Relaxed surfaces of Lu3CO2 (C2/c)

Miller indices refer to the conventional cell with roughly a = 5.9 Å, b = 10.2 Å, c = 5.9 Å, beta = 109.6°. A slab's termination, or an adsorbate's site, needn't be the most stable one. Unless it was free, the lattice is the bulk crystal's, which may come from another functional.

A (131) slab (10 C, 30 Lu and 20 O atoms), relaxed in r2SCAN:
60
Lattice="7.5137 0 0 -3.0412 9.0288 0 0 0 24.8014" pbc="T T F"
Lu 5.979 0.824 7.685
O 0.699 1.47 7.733
Lu 3.011 2.317 7.668
C 5.261 2.997 7.673
Lu -0.014 3.782 7.68
C 2.23 4.524 7.674
Lu 4.465 5.216 7.65
O -0.783 6.054 7.743
Lu 1.503 6.746 7.717
O 3.767 7.567 7.75
Lu -1.548 8.287 7.748
O 3.771 0.031 7.756
O 6.019 0.775 9.952
O 2.995 2.273 9.967
Lu 5.246 3.033 10.033
O -0.019 3.777 9.968
Lu 2.22 4.563 10
O 4.483 5.277 9.959
C 1.487 6.789 10.011
C -1.535 8.292 9.99
Lu 0.771 1.49 10.085
Lu -0.754 6.087 10.064
Lu 3.729 7.538 10.058
Lu 0.7 8.998 10.063
Lu 6.027 0.826 12.405
C 0.755 1.523 12.424
Lu 2.998 2.275 12.401
C 5.242 3.028 12.377
Lu -0.03 3.725 12.397
O 2.245 4.555 12.381
Lu 4.512 5.242 12.43
O -0.769 6.048 12.401
Lu 1.478 6.79 12.401
O 3.725 7.532 12.401
Lu -1.556 8.337 12.372
O 0.711 9.025 12.42
Lu 5.226 3.061 14.717
Lu 2.256 4.582 14.739
Lu -0.773 6.042 14.744
Lu 3.71 7.492 14.737
O 6.016 0.774 14.834
Lu 0.751 1.517 14.768
O 3.002 2.278 14.835
O -0.022 3.776 14.85
C 4.491 5.287 14.812
C 1.468 6.79 14.79
O -1.527 8.303 14.843
Lu 0.736 9.017 14.801
O 2.226 4.519 17.045
C 3.767 0.027 17.128
Lu 6.011 0.769 17.121
C 0.736 1.554 17.128
Lu 2.986 2.234 17.134
O 5.298 3.081 17.068
Lu 0.018 3.727 17.116
Lu 4.503 5.292 17.053
O -0.812 6.012 17.052
Lu 1.453 6.833 17.084
O 3.738 7.525 17.058
Lu -1.51 8.363 17.151

A (10-1) slab (10 C, 30 Lu and 20 O atoms), relaxed in r2SCAN:
60
Lattice="6.7099 0 0 0 10.0755 0 0 0 24.858" pbc="T T F"
C 0.87 0.828 7.686
O 4.163 0.821 7.738
Lu 2.52 2.529 7.707
Lu 5.875 2.509 7.707
O 0.808 4.217 7.738
C 4.225 4.21 7.686
Lu 5.835 5.825 7.694
Lu 2.547 5.861 7.747
Lu 2.48 9.288 7.694
Lu 5.902 9.253 7.747
O 4.219 7.523 7.768
O 0.865 7.59 7.768
Lu 0.812 0.823 10.03
O 2.516 2.535 9.988
O 5.871 2.503 9.988
Lu 4.167 4.215 10.03
C 2.519 5.883 10.029
O 5.875 5.876 9.962
O 2.52 9.237 9.962
C 5.874 9.23 10.029
Lu 4.213 0.812 10.108
Lu 0.858 4.226 10.108
Lu 0.837 7.554 10.076
Lu 4.192 7.559 10.076
O 0.827 0.823 12.429
C 4.182 0.847 12.429
Lu 2.504 2.519 12.429
Lu 5.859 2.519 12.429
C 0.827 4.191 12.429
O 4.182 4.214 12.429
Lu 2.487 5.848 12.388
O 0.827 7.555 12.429
O 4.182 7.558 12.429
Lu 5.842 9.265 12.388
Lu 5.877 5.848 12.47
Lu 2.522 9.265 12.47
Lu 0.842 0.823 14.828
Lu 4.151 0.812 14.75
Lu 0.796 4.226 14.75
Lu 4.196 4.215 14.828
C 5.845 5.883 14.829
Lu 0.817 7.554 14.781
Lu 4.172 7.559 14.781
C 2.49 9.23 14.829
O 2.492 2.503 14.87
O 5.847 2.535 14.87
O 2.488 5.876 14.896
O 5.843 9.237 14.896
O 4.2 0.821 17.12
O 0.845 4.217 17.12
Lu 5.816 5.861 17.111
O 4.144 7.523 17.09
O 0.789 7.59 17.09
Lu 2.461 9.253 17.111
C 0.784 0.828 17.172
Lu 2.488 2.509 17.151
Lu 5.843 2.529 17.151
C 4.139 4.21 17.172
Lu 2.529 5.825 17.164
Lu 5.884 9.288 17.164

A (100) slab (8 C, 24 Lu and 16 O atoms), relaxed in r2SCAN:
48
Lattice="5.8355 0 0 0 10.0755 0 0 0 26.1947" pbc="T T F"
Lu 4.486 9.195 7.704
Lu 1.475 0.877 7.779
Lu 1.502 7.55 7.776
C 5.41 0.718 8.985
C 2.465 9.215 8.967
O 2.298 6.07 9.133
O 5.453 7.651 9.063
O 2.303 2.369 9.174
O 5.254 4.208 9.31
Lu 3.258 4.274 10.086
Lu 0.384 2.584 10.25
Lu 3.461 0.837 10.304
Lu 0.347 5.808 10.309
Lu 3.418 7.573 10.39
Lu 0.539 9.276 10.414
O 4.348 2.478 11.722
C 1.417 4.173 11.709
C 4.32 5.909 11.729
O 1.48 0.802 11.775
O 1.464 7.575 11.775
O 4.387 9.238 11.768
Lu 2.395 2.49 13.04
Lu 5.299 4.204 12.991
Lu 2.402 5.825 12.997
Lu 5.328 0.788 13.198
Lu 5.335 7.528 13.155
Lu 2.431 9.242 13.204
O 0.43 2.537 14.42
O 3.343 4.201 14.426
O 0.414 5.84 14.419
C 3.409 0.871 14.466
O 3.381 7.516 14.472
C 0.478 9.21 14.486
Lu 4.312 2.535 15.804
Lu 1.355 4.238 15.781
Lu 1.547 0.77 15.886
Lu 4.268 5.875 15.891
Lu 1.511 7.622 15.945
Lu 4.472 9.311 16.108
O 2.476 9.246 16.885
O 5.427 7.407 17.02
O 5.432 1.032 17.062
O 2.277 2.613 17.131
C 5.265 4.177 17.228
C 2.319 5.756 17.21
Lu 0.392 2.513 18.418
Lu 0.419 5.915 18.415
Lu 3.243 4.158 18.49

A (110) slab (6 C, 18 Lu and 12 O atoms), relaxed in r2SCAN with the first 14 atoms held:
36
Lattice="5.8171 0 0 0.983 5.7521 0 0 0 29.2257" pbc="T T F"
Lu 3.399 0.915 11.981
O 1.464 2.202 12.432
Lu 5.345 3.516 12.833
O 3.41 4.829 13.235
Lu 0.492 0.364 13.686
O 4.382 1.703 14.041
Lu 2.388 3 14.46
C 6.311 4.334 14.835
Lu 4.383 5.646 15.24
C 1.471 1.206 15.645
Lu 5.394 2.54 16.019
O 3.401 3.837 16.438
Lu 1.473 5.176 16.794
O 4.372 0.711 17.244
O 4.019 3.715 7.897
Lu 2.327 4.946 8.148
O 5.322 0.466 8.653
Lu 3.562 1.828 8.78
O 1.441 3.334 9.38
Lu 5.225 4.457 9.523
C 2.373 0.067 9.999
Lu 0.518 1.445 10.362
C 4.359 2.664 10.833
Lu 2.465 4.042 11.255
O 6.294 5.337 11.672
Lu 2.435 2.029 17.658
O 6.342 3.348 18.017
Lu 4.386 4.628 18.502
O 1.48 0.255 18.846
Lu 5.279 1.473 19.321
C 3.424 2.815 19.691
Lu 1.497 4.178 20.103
C 5.311 5.417 20.415
Lu 2.392 1.093 20.918
O 0.53 2.455 20.973
Lu 4.579 3.669 21.594
